Relaxed surfaces of PdSe (P42/m)

Miller indices refer to the conventional cell with roughly a = 6.8 Å, c = 7.0 Å. A slab's termination, or an adsorbate's site, needn't be the most stable one. Unless it was free, the lattice is the bulk crystal's, which may come from another functional.

A (110) slab with Se4 beyond the crystal's formula (Pd16Se20), relaxed in r2SCAN+rVV10:
36
Lattice="6.9316 0 0 0 9.5551 0 0 0 23.8478" pbc="T T F"
Se 1.175 0.489 7.191
Se 5.757 0.489 7.191
Pd 0 2.661 7.218
Se 1.701 4.379 7.171
Se 5.231 4.379 7.171
Pd 0 5.699 8.415
Pd 3.466 3.559 8.646
Se 1.874 7.17 8.985
Se 5.058 7.17 8.985
Pd 1.523 9.543 9.566
Pd 5.409 9.543 9.566
Se 1.842 2.387 10.092
Se 5.089 2.387 10.092
Pd 3.466 6.111 10.518
Pd 0 3.833 10.768
Pd 3.466 2.389 11.924
Se 1.61 5.327 11.887
Se 5.321 5.327 11.887
Pd 0 7.166 11.924
Se 1.61 9.005 11.961
Se 5.321 9.005 11.961
Pd 0 0.945 13.08
Pd 3.466 8.222 13.33
Se 1.842 2.39 13.756
Se 5.089 2.39 13.756
Pd 1.523 4.79 14.282
Pd 5.409 4.79 14.282
Se 1.874 7.163 14.863
Se 5.058 7.163 14.863
Pd 3.466 1.219 15.202
Pd 0 8.634 15.433
Pd 0 2.116 16.63
Se 1.701 0.399 16.677
Se 5.231 0.399 16.677
Se 1.175 4.289 16.657
Se 5.757 4.289 16.657

A (110) slab with Se10 beyond the crystal's formula (Pd38Se48), relaxed in r2SCAN+rVV10:
86
Lattice="9.5551 0 0 0 13.8631 0 0 0 27.5284" pbc="T T F"
Se 6.398 5.06 7.534
Se 6.398 8.803 7.534
Se 8.249 1.523 7.719
Se 8.249 12.34 7.719
Pd 7.929 6.932 8.286
Pd 2.349 6.932 8.683
Pd 2.31 0 8.82
Se 4.216 1.562 8.947
Se 0.353 5.516 8.877
Se 0.353 8.347 8.877
Se 4.216 12.301 8.947
Se 0.628 1.778 8.993
Se 4.297 5.294 8.963
Se 4.297 8.569 8.963
Se 0.628 12.085 8.993
Pd 7.132 3.313 9.097
Pd 7.132 10.55 9.097
Pd 5.638 0 10.183
Pd 5.643 6.932 10.213
Pd 3.533 3.408 10.379
Pd 3.533 10.455 10.379
Se 7.097 5.022 10.889
Se 7.097 8.841 10.889
Se 7.153 1.795 10.972
Se 7.153 12.068 10.972
Pd 9.529 5.318 11.307
Pd 9.529 8.545 11.307
Pd 0.028 1.685 11.368
Pd 0.028 12.178 11.368
Se 2.389 5.091 11.848
Se 2.389 8.772 11.848
Se 2.404 1.89 11.93
Se 2.404 11.973 11.93
Pd 6.076 3.448 12.457
Pd 6.076 10.415 12.457
Pd 3.787 0 12.65
Pd 3.776 6.932 12.666
Se 9.038 1.569 13.744
Se 9.032 5.345 13.729
Se 9.032 8.518 13.729
Se 9.038 12.294 13.744
Pd 7.166 0 13.764
Se 5.295 1.569 13.785
Pd 2.389 3.508 13.764
Se 5.301 5.345 13.799
Pd 7.166 6.932 13.764
Se 5.301 8.518 13.799
Pd 2.389 10.355 13.764
Se 5.295 12.294 13.785
Pd 0.99 0 14.878
Pd 1.001 6.932 14.862
Pd 8.256 3.448 15.072
Pd 8.256 10.415 15.072
Se 2.373 1.89 15.598
Se 2.373 11.973 15.598
Se 2.389 5.091 15.68
Se 2.389 8.772 15.68
Pd 4.749 1.685 16.16
Pd 4.804 5.318 16.221
Pd 4.804 8.545 16.221
Pd 4.749 12.178 16.16
Se 7.179 1.795 16.557
Se 7.236 5.022 16.639
Se 7.236 8.841 16.639
Se 7.179 12.068 16.557
Pd 1.245 3.408 17.15
Pd 1.245 10.455 17.15
Pd 8.695 0 17.345
Pd 8.69 6.932 17.315
Pd 7.2 3.313 18.431
Pd 7.2 10.55 18.431
Se 4.15 1.778 18.536
Se 4.15 12.085 18.536
Se 0.562 1.562 18.582
Se 0.481 5.294 18.566
Se 0.481 8.569 18.566
Se 0.562 12.301 18.582
Pd 2.467 0 18.709
Se 4.425 5.516 18.651
Se 4.425 8.347 18.651
Pd 2.429 6.932 18.846
Pd 6.404 6.932 19.242
Se 6.084 1.523 19.809
Se 6.084 12.34 19.809
Se 7.934 5.06 19.994
Se 7.934 8.803 19.994

A (110) slab with Se6 beyond the crystal's formula (Pd42Se48), relaxed in r2SCAN+rVV10:
90
Lattice="9.5551 0 0 0 13.8631 0 0 0 28.6127" pbc="T T F"
Se 2.663 1.643 7.791
Se 2.664 12.221 7.79
Se 1.552 5.11 8.025
Se 1.552 8.755 8.024
Pd 1.007 0 8.327
Pd 4.309 0.001 8.695
Pd 3.107 6.932 8.798
Pd 7.071 6.932 9.208
Se 5.081 5.513 9.396
Se 5.082 8.351 9.396
Pd 6.964 0.001 9.475
Pd 2.294 3.365 9.548
Se 9.043 5.33 9.497
Se 9.044 8.534 9.496
Pd 2.295 10.499 9.548
Se 8.925 1.519 9.608
Se 5.471 1.92 9.556
Se 5.471 11.945 9.556
Se 8.925 12.346 9.606
Pd 0.851 6.932 10.762
Pd 8.327 3.476 10.95
Pd 8.328 10.388 10.949
Pd 0.807 0.001 10.982
Se 2.405 1.843 11.445
Se 2.321 5.023 11.404
Se 2.321 8.841 11.404
Se 2.405 12.021 11.445
Pd 4.743 5.324 11.835
Pd 4.743 8.54 11.834
Pd 4.842 1.719 11.887
Pd 4.843 12.144 11.887
Se 7.161 5.122 12.394
Se 7.162 8.742 12.392
Se 7.204 1.928 12.505
Se 7.204 11.935 12.505
Pd 1.329 3.451 12.986
Pd 1.33 10.413 12.985
Pd 8.567 0 13.232
Pd 8.582 6.932 13.208
Pd 2.389 0 14.306
Se 0.535 1.579 14.348
Se 4.243 1.578 14.264
Pd 7.166 3.549 14.307
Se 4.242 5.338 14.262
Pd 2.389 6.932 14.306
Se 4.242 8.525 14.261
Pd 7.167 10.315 14.306
Se 0.535 12.285 14.348
Se 4.243 12.285 14.264
Se 0.535 5.338 14.351
Se 0.535 8.526 14.351
Pd 5.766 0 15.381
Pd 5.751 6.931 15.404
Pd 3.448 3.45 15.628
Pd 3.448 10.413 15.627
Se 7.129 1.928 16.108
Se 7.129 11.935 16.108
Se 7.171 5.121 16.22
Se 7.171 8.741 16.219
Pd 9.49 1.719 16.726
Pd 9.49 12.144 16.726
Pd 0.035 5.323 16.778
Pd 0.035 8.539 16.778
Se 2.373 1.842 17.168
Se 2.457 5.022 17.209
Se 2.457 8.84 17.208
Se 2.373 12.02 17.168
Pd 3.97 -0.001 17.63
Pd 6.005 3.475 17.664
Pd 6.005 10.388 17.663
Pd 3.927 6.931 17.851
Se 5.408 1.518 19.006
Se 5.408 12.344 19.005
Pd 7.369 -0.001 19.137
Se 8.862 1.918 19.056
Pd 2.483 3.364 19.065
Se 5.289 5.329 19.117
Se 5.289 8.533 19.116
Pd 2.483 10.498 19.065
Se 8.862 11.943 19.056
Se 9.251 5.512 19.217
Se 9.251 8.35 19.217
Pd 7.262 6.931 19.405
Pd 1.67 6.931 19.815
Pd 0.469 -0.001 19.918
Pd 3.771 0 20.285
Se 3.225 5.108 20.588
Se 3.226 8.753 20.588
Se 2.114 1.643 20.822
Se 2.115 12.22 20.822

A (110) slab with Se6 beyond the crystal's formula (Pd34Se40), relaxed in r2SCAN+rVV10:
74
Lattice="9.5551 0 0 0 13.8631 0 0 0 23.8478" pbc="T T F"
Se 4.421 8.674 6.98
Se 4.421 12.121 6.98
Se 4.32 1.714 7.106
Se 4.32 5.218 7.106
Se 0.501 1.089 7.172
Se 0.501 5.843 7.172
Pd 2.66 6.951 7.217
Se 0.492 8.197 7.214
Se 0.492 12.598 7.214
Pd 2.66 13.844 7.217
Pd 6.098 10.397 7.811
Pd 5.676 0.083 8.31
Pd 5.676 6.848 8.31
Pd 3.401 10.397 8.463
Pd 3.523 3.466 8.605
Se 7.171 1.926 8.893
Se 7.171 5.006 8.893
Se 7.146 8.664 9.113
Se 7.146 12.13 9.113
Pd 9.534 1.51 9.526
Pd 9.534 5.422 9.526
Pd 0.011 8.506 9.583
Pd 0.011 12.289 9.583
Se 2.376 1.845 10.083
Se 2.376 5.086 10.083
Se 2.397 8.801 10.064
Se 2.397 11.994 10.064
Pd 6.115 3.466 10.482
Pd 6.157 10.397 10.633
Pd 3.819 6.939 10.761
Pd 3.819 13.855 10.761
Pd 7.166 0 11.924
Se 5.321 1.607 11.854
Se 9.012 1.594 11.914
Pd 2.365 3.466 11.926
Se 5.321 5.325 11.854
Se 9.012 5.337 11.914
Pd 7.166 6.932 11.924
Se 5.321 8.526 11.934
Pd 2.412 10.397 11.921
Se 5.321 12.269 11.934
Se 9.012 8.539 11.993
Se 9.012 12.256 11.993
Pd 0.959 0.008 13.087
Pd 0.959 6.924 13.087
Pd 8.176 3.466 13.214
Pd 8.218 10.397 13.365
Se 2.381 1.869 13.783
Se 2.381 5.062 13.783
Se 2.401 8.777 13.765
Se 2.401 12.018 13.765
Pd 4.767 1.574 14.265
Pd 4.767 5.357 14.265
Pd 4.799 8.441 14.322
Pd 4.799 12.354 14.322
Se 7.187 1.733 14.735
Se 7.187 5.199 14.735
Se 7.162 8.857 14.955
Se 7.162 11.938 14.955
Pd 1.255 10.397 15.242
Pd 1.377 3.466 15.385
Pd 8.656 7.015 15.538
Pd 8.656 13.78 15.538
Pd 8.234 3.466 16.037
Pd 2.118 0.019 16.63
Se 4.285 1.265 16.633
Se 4.285 5.666 16.633
Pd 2.118 6.912 16.63
Se 4.276 8.02 16.675
Se 0.457 8.645 16.741
Se 0.457 12.15 16.741
Se 4.276 12.775 16.675
Se 0.356 1.743 16.868
Se 0.356 5.189 16.868

A (110) slab with Se2 beyond the crystal's formula (Pd18Se20), relaxed in r2SCAN+rVV10:
38
Lattice="6.9316 0 0 0 9.5551 0 0 0 23.8478" pbc="T T F"
Se 1.745 4.387 6.946
Se 5.186 4.387 6.946
Se 1.178 0.513 7.168
Se 5.753 0.513 7.168
Pd 0 2.659 7.165
Pd 3.466 6.149 7.634
Pd 0 5.665 8.233
Pd 3.466 3.414 8.457
Se 1.8 7.128 9.058
Se 5.132 7.128 9.058
Pd 1.559 0.014 9.517
Pd 5.373 0.014 9.517
Se 1.873 2.393 10.055
Se 5.058 2.393 10.055
Pd 3.466 6.137 10.632
Pd 0 3.789 10.777
Pd 3.466 2.389 11.924
Se 1.585 5.303 11.928
Se 5.347 5.303 11.928
Pd 0 7.166 11.924
Se 1.585 9.029 11.92
Se 5.347 9.029 11.92
Pd 0 0.989 13.071
Pd 3.466 8.196 13.216
Se 1.873 2.384 13.793
Se 5.058 2.384 13.793
Pd 1.559 4.763 14.331
Pd 5.373 4.763 14.331
Se 1.8 7.204 14.789
Se 5.132 7.204 14.789
Pd 3.466 1.364 15.39
Pd 0 8.667 15.615
Pd 3.466 8.184 16.214
Pd 0 2.119 16.683
Se 1.178 4.265 16.679
Se 5.753 4.265 16.679
Se 1.745 0.391 16.902
Se 5.186 0.391 16.902

A (110) slab with Se6 beyond the crystal's formula (Pd18Se24), relaxed in r2SCAN+rVV10:
42
Lattice="6.9316 0 0 0 9.5551 0 0 0 27.5284" pbc="T T F"
Se 2.343 6.588 6.997
Se 4.588 6.588 6.997
Pd 0 2.495 8.826
Se 1.633 4.266 8.922
Se 5.299 4.266 8.922
Se 1.188 0.363 8.994
Se 5.743 0.363 8.994
Pd 3.466 7.156 9.081
Pd 0 5.66 10.12
Pd 3.466 3.513 10.385
Se 1.829 7.148 10.866
Se 5.102 7.148 10.866
Pd 1.561 0 11.381
Pd 5.371 0 11.381
Se 1.866 2.392 11.901
Se 5.065 2.392 11.901
Pd 3.466 6.097 12.389
Pd 0 3.802 12.625
Se 1.594 5.316 13.748
Se 5.338 5.316 13.748
Pd 3.466 2.389 13.764
Pd 0 7.166 13.764
Se 1.594 9.016 13.781
Se 5.338 9.016 13.781
Pd 0 0.976 14.903
Pd 3.466 8.236 15.139
Se 1.866 2.385 15.627
Se 5.065 2.385 15.627
Pd 1.561 4.777 16.148
Pd 5.371 4.777 16.148
Se 1.829 7.185 16.663
Se 5.102 7.185 16.663
Pd 3.466 1.265 17.143
Pd 0 8.673 17.409
Pd 3.466 7.176 18.448
Se 1.188 4.415 18.534
Se 5.743 4.415 18.534
Se 1.633 0.511 18.607
Se 5.299 0.511 18.607
Pd 0 2.283 18.703
Se 2.343 7.745 20.531
Se 4.588 7.745 20.531

A (110) slab with Se2 beyond the crystal's formula (Pd22Se24), relaxed in r2SCAN+rVV10:
46
Lattice="6.9316 0 0 0 9.5551 0 0 0 28.6127" pbc="T T F"
Se 1.666 2.68 7.681
Se 5.265 2.683 7.679
Pd 6.93 1.042 8.284
Pd 0.001 4.297 8.566
Pd 3.467 2.491 9.397
Pd 0.003 6.979 9.398
Se 1.548 8.923 9.529
Se 5.389 8.923 9.528
Se 1.85 5.426 9.571
Se 5.086 5.429 9.572
Pd 0.003 0.775 10.903
Pd 3.468 8.261 10.95
Se 1.884 2.366 11.317
Se 5.051 2.366 11.317
Pd 1.686 4.788 11.897
Pd 5.247 4.788 11.898
Se 1.864 7.181 12.479
Se 5.07 7.181 12.48
Pd 3.467 1.332 12.882
Pd 0.001 8.594 13.219
Se 1.606 0.567 14.309
Se 5.327 0.566 14.309
Pd 0 2.389 14.306
Se 1.605 4.212 14.303
Se 5.325 4.211 14.304
Pd 3.466 7.166 14.306
Pd 6.931 5.739 15.393
Pd 3.465 3.446 15.731
Se 1.862 7.152 16.133
Se 5.068 7.152 16.134
Pd 1.684 9.545 16.715
Pd 5.245 9.545 16.715
Se 1.881 2.412 17.296
Se 5.048 2.411 17.296
Pd 6.929 4.003 17.71
Pd 3.464 6.072 17.663
Se 1.846 8.903 19.041
Se 5.081 8.906 19.042
Se 1.542 5.41 19.084
Se 5.384 5.409 19.084
Pd 3.465 2.286 19.216
Pd 6.929 7.354 19.215
Pd -0.001 0.48 20.046
Pd 0.002 3.735 20.328
Se 1.666 2.095 20.934
Se 5.266 2.098 20.931

A (110) slab with Se14 beyond the crystal's formula (Pd34Se48), relaxed in r2SCAN+rVV10:
82
Lattice="9.5551 0 0 0 13.8631 0 0 0 27.5284" pbc="T T F"
Se 6.361 9.278 6.993
Se 6.361 11.517 6.993
Se 5.553 2.298 7.394
Se 5.553 4.634 7.394
Pd 2.396 6.968 8.905
Pd 2.396 13.826 8.905
Se 0.19 1.026 8.955
Se 0.19 5.905 8.955
Se 0.354 8.276 8.963
Pd 7.046 10.397 9.044
Se 0.354 12.519 8.963
Pd 6.811 3.466 9.128
Se 4.203 8.538 9.059
Se 4.203 12.256 9.059
Se 3.928 1.74 9.542
Se 3.928 5.191 9.542
Pd 5.581 0.009 10.268
Pd 5.581 6.923 10.268
Pd 3.466 10.397 10.524
Se 7.121 8.775 10.844
Se 7.121 12.019 10.844
Se 7.124 1.832 10.886
Se 7.124 5.099 10.886
Pd 9.513 1.476 11.349
Pd 9.513 5.456 11.349
Pd 9.534 8.557 11.38
Pd 9.534 12.237 11.38
Se 2.376 1.721 11.78
Se 2.376 5.21 11.78
Se 2.336 8.857 12.067
Se 2.336 11.937 12.067
Pd 6.082 10.397 12.397
Pd 6.154 3.466 12.454
Pd 3.733 6.98 12.736
Pd 3.733 13.815 12.736
Pd 2.479 3.466 13.507
Se 9.016 1.602 13.748
Se 9.016 5.329 13.748
Pd 7.166 0 13.764
Se 5.317 1.585 13.766
Se 5.317 5.347 13.766
Pd 7.166 6.932 13.764
Se 5.317 8.534 13.78
Se 9.016 8.517 13.763
Se 5.317 12.261 13.78
Se 9.016 12.278 13.763
Pd 2.298 10.397 14.022
Pd 1.044 0.048 14.793
Pd 1.044 6.883 14.793
Pd 8.251 3.466 15.131
Pd 8.178 10.397 15.074
Se 2.441 1.926 15.461
Se 2.441 5.006 15.461
Se 2.401 8.653 15.748
Se 2.401 12.142 15.748
Pd 4.799 1.626 16.148
Pd 4.799 5.306 16.148
Pd 4.819 8.407 16.179
Pd 4.819 12.388 16.179
Se 7.209 8.764 16.642
Se 7.209 12.031 16.642
Se 7.212 1.844 16.684
Se 7.212 5.088 16.684
Pd 1.312 3.466 17.005
Pd 8.752 6.94 17.26
Pd 8.752 13.854 17.26
Se 0.849 8.672 17.986
Se 0.849 12.123 17.986
Pd 7.522 10.397 18.4
Se 0.575 1.607 18.47
Pd 7.287 3.466 18.485
Se 0.575 5.325 18.47
Pd 2.382 0.037 18.623
Se 4.423 1.345 18.565
Se 4.423 5.587 18.565
Pd 2.382 6.895 18.623
Se 4.588 7.958 18.574
Se 4.588 12.837 18.574
Se 8.78 9.23 20.135
Se 8.78 11.565 20.135
Se 7.972 2.346 20.535
Se 7.972 4.586 20.535

A (110) slab with Se8 beyond the crystal's formula (Pd16Se24), relaxed in r2SCAN+rVV10:
40
Lattice="6.9316 0 0 0 9.5551 0 0 0 27.5284" pbc="T T F"
Se 2.293 5.399 7.444
Se 4.638 5.399 7.444
Se 1.186 0.235 8.921
Se 5.746 0.235 8.921
Pd 0 2.357 9.015
Pd 3.466 6.732 9.116
Se 1.756 3.902 9.661
Se 5.176 3.902 9.661
Pd 0 5.51 10.375
Se 1.833 7.1 10.864
Se 5.099 7.1 10.864
Pd 1.537 9.497 11.343
Pd 5.395 9.497 11.343
Se 1.796 2.331 11.914
Se 5.136 2.331 11.914
Pd 3.466 6.148 12.461
Pd 0 3.662 12.834
Se 1.594 9.022 13.733
Se 5.337 9.022 13.733
Pd 3.466 2.389 13.764
Se 1.594 5.31 13.795
Se 5.337 5.31 13.795
Pd 0 7.166 13.764
Pd 0 1.116 14.695
Pd 3.466 8.185 15.067
Se 1.796 2.447 15.614
Se 5.136 2.447 15.614
Pd 1.537 4.835 16.186
Pd 5.395 4.835 16.186
Se 1.833 7.232 16.664
Se 5.099 7.232 16.664
Pd 0 8.823 17.154
Se 1.756 0.876 17.867
Se 5.176 0.876 17.867
Pd 3.466 7.601 18.413
Pd 0 2.42 18.513
Se 1.186 4.543 18.607
Se 5.746 4.543 18.607
Se 2.293 8.934 20.085
Se 4.638 8.934 20.085

A (110) slab with Se2 beyond the crystal's formula (Pd38Se40), relaxed in r2SCAN+rVV10:
78
Lattice="9.5551 0 0 0 13.8631 0 0 0 26.0265" pbc="T T F"
Se 4.328 5.195 7.983
Se 4.328 8.668 7.983
Se 4.311 1.712 8.077
Se 4.311 12.152 8.077
Pd 2.48 0 8.24
Se 0.621 1.58 8.233
Pd 2.599 6.932 8.232
Se 0.621 12.283 8.233
Se 0.454 5.752 8.254
Se 0.454 8.111 8.254
Pd 6.087 3.492 8.681
Pd 6.087 10.371 8.681
Pd 8.449 0 8.789
Pd 5.593 0 9.346
Pd 5.625 6.932 9.265
Pd 3.401 3.485 9.549
Pd 3.401 10.379 9.549
Se 7.15 1.837 10.054
Se 7.083 5.143 10.118
Se 7.083 8.72 10.118
Se 7.15 12.026 10.054
Pd 0.087 1.824 10.614
Pd 9.53 5.329 10.602
Pd 9.53 8.534 10.602
Pd 0.087 12.039 10.614
Se 2.373 5.085 11.131
Se 2.373 8.778 11.131
Se 2.441 1.912 11.171
Se 2.441 11.951 11.171
Pd 6.099 3.473 11.677
Pd 6.099 10.39 11.677
Pd 3.799 0 11.904
Pd 3.782 6.932 11.868
Pd 7.166 0 13.013
Se 5.315 1.598 13.033
Se 9.017 1.598 12.994
Pd 2.389 3.508 13.013
Se 5.31 5.341 13.009
Se 9.023 5.341 13.018
Pd 7.166 6.932 13.013
Se 5.31 8.522 13.009
Se 9.023 8.522 13.018
Pd 2.389 10.355 13.013
Se 5.315 12.265 13.033
Se 9.017 12.265 12.994
Pd 0.979 0 14.122
Pd 0.996 6.932 14.158
Pd 8.234 3.473 14.35
Pd 8.234 10.39 14.35
Se 2.336 1.912 14.856
Se 2.404 5.085 14.896
Se 2.404 8.778 14.896
Se 2.336 11.951 14.856
Pd 4.69 1.824 15.413
Pd 4.802 5.329 15.425
Pd 4.802 8.534 15.425
Pd 4.69 12.039 15.413
Se 7.25 5.143 15.908
Se 7.25 8.72 15.908
Se 7.182 1.837 15.973
Se 7.182 12.026 15.973
Pd 1.377 3.485 16.478
Pd 1.377 10.379 16.478
Pd 8.739 0 16.681
Pd 8.707 6.932 16.761
Pd 5.883 0 17.238
Pd 8.245 3.492 17.346
Pd 8.245 10.371 17.346
Pd 2.298 0 17.786
Se 4.156 1.58 17.794
Se 4.323 5.752 17.773
Pd 2.179 6.932 17.795
Se 4.323 8.111 17.773
Se 4.156 12.283 17.794
Se 0.467 1.712 17.95
Se 0.467 12.152 17.95
Se 0.45 5.195 18.044
Se 0.45 8.668 18.044
